Relaxed structures: VNi12Ga3

The amount of Zn in VNi12Ga3 was varied, by putting it in place of one Ni atom (site 2 of 5) in cells of 32 and 16 atoms. In each cell the atoms and the lattice relaxed.

VNi12Ga3 (P4/mmm), spin-polarized, relaxed in r2SCAN (doubtful):
{"group": "P4/mmm", "cell": {"a": 3.535, "c": 14.082}, "sites": [["Ga", "1b", 0, 0, 0.5], ["Ga", "2g", 0, 0, 0.2504], ["Ni", "1c", 0.5, 0.5, 0], ["Ni", "1d", 0.5, 0.5, 0.5], ["Ni", "2h", 0.5, 0.5, 0.2483], ["Ni", "4i", 0, 0.5, 0.1214], ["Ni", "4i", 0, 0.5, 0.3746], ["V", "1a", 0, 0, 0]]}

Zn substituting for Ni (site 2 of 5) in VNi12Ga3 (P4/mmm), 4.17% Zn, spin-polarized, relaxed in PBEsol:
{"group": "I4/mmm", "cell": {"a": 5.022, "c": 27.875}, "sites": [["Ga", "4c", 0, 0.5, 0], ["Ga", "8g", 0, 0.5, 0.1249], ["Ni", "2a", 0, 0, 0], ["Ni", "4e", 0, 0, 0.1262], ["Ni", "4e", 0, 0, 0.25], ["Ni", "4e", 0, 0, 0.3742], ["Ni", "16m", 0.2491, 0.2491, 0.0629], ["Ni", "16m", 0.2499, 0.2499, 0.3105], ["V", "4d", 0, 0.5, 0.25], ["Zn", "2b", 0, 0, 0.5]]}

Zn substituting for Ni (site 2 of 5) in VNi12Ga3 (P4/mmm), 4.17% Zn, spin-polarized, relaxed in r2SCAN (doubtful):
{"group": "I4/mmm", "cell": {"a": 5.039, "c": 27.885}, "sites": [["Ga", "4c", 0, 0.5, 0], ["Ga", "8g", 0, 0.5, 0.1249], ["Ni", "2a", 0, 0, 0], ["Ni", "4e", 0, 0, 0.1262], ["Ni", "4e", 0, 0, 0.2501], ["Ni", "4e", 0, 0, 0.3742], ["Ni", "16m", 0.249, 0.249, 0.063], ["Ni", "16m", 0.25, 0.25, 0.3106], ["V", "4d", 0, 0.5, 0.25], ["Zn", "2b", 0, 0, 0.5]]}

Zn substituting for Ni (site 2 of 5) in VNi12Ga3 (P4/mmm), 8.33% Zn, spin-polarized, relaxed in PBEsol:
{"group": "P4/mmm", "cell": {"a": 3.585, "c": 13.777}, "sites": [["Ga", "1b", 0, 0, 0.5], ["Ga", "2g", 0, 0, 0.249], ["Ni", "1c", 0.5, 0.5, 0], ["Ni", "2h", 0.5, 0.5, 0.2488], ["Ni", "4i", 0, 0.5, 0.1212], ["Ni", "4i", 0, 0.5, 0.3742], ["V", "1a", 0, 0, 0], ["Zn", "1d", 0.5, 0.5, 0.5]]}

Zn substituting for Ni (site 2 of 5) in VNi12Ga3 (P4/mmm), 8.33% Zn, spin-polarized, relaxed in r2SCAN:
{"group": "P4/mmm", "cell": {"a": 3.599, "c": 13.768}, "sites": [["Ga", "1b", 0, 0, 0.5], ["Ga", "2g", 0, 0, 0.249], ["Ni", "1c", 0.5, 0.5, 0], ["Ni", "2h", 0.5, 0.5, 0.2489], ["Ni", "4i", 0, 0.5, 0.1213], ["Ni", "4i", 0, 0.5, 0.3742], ["V", "1a", 0, 0, 0], ["Zn", "1d", 0.5, 0.5, 0.5]]}
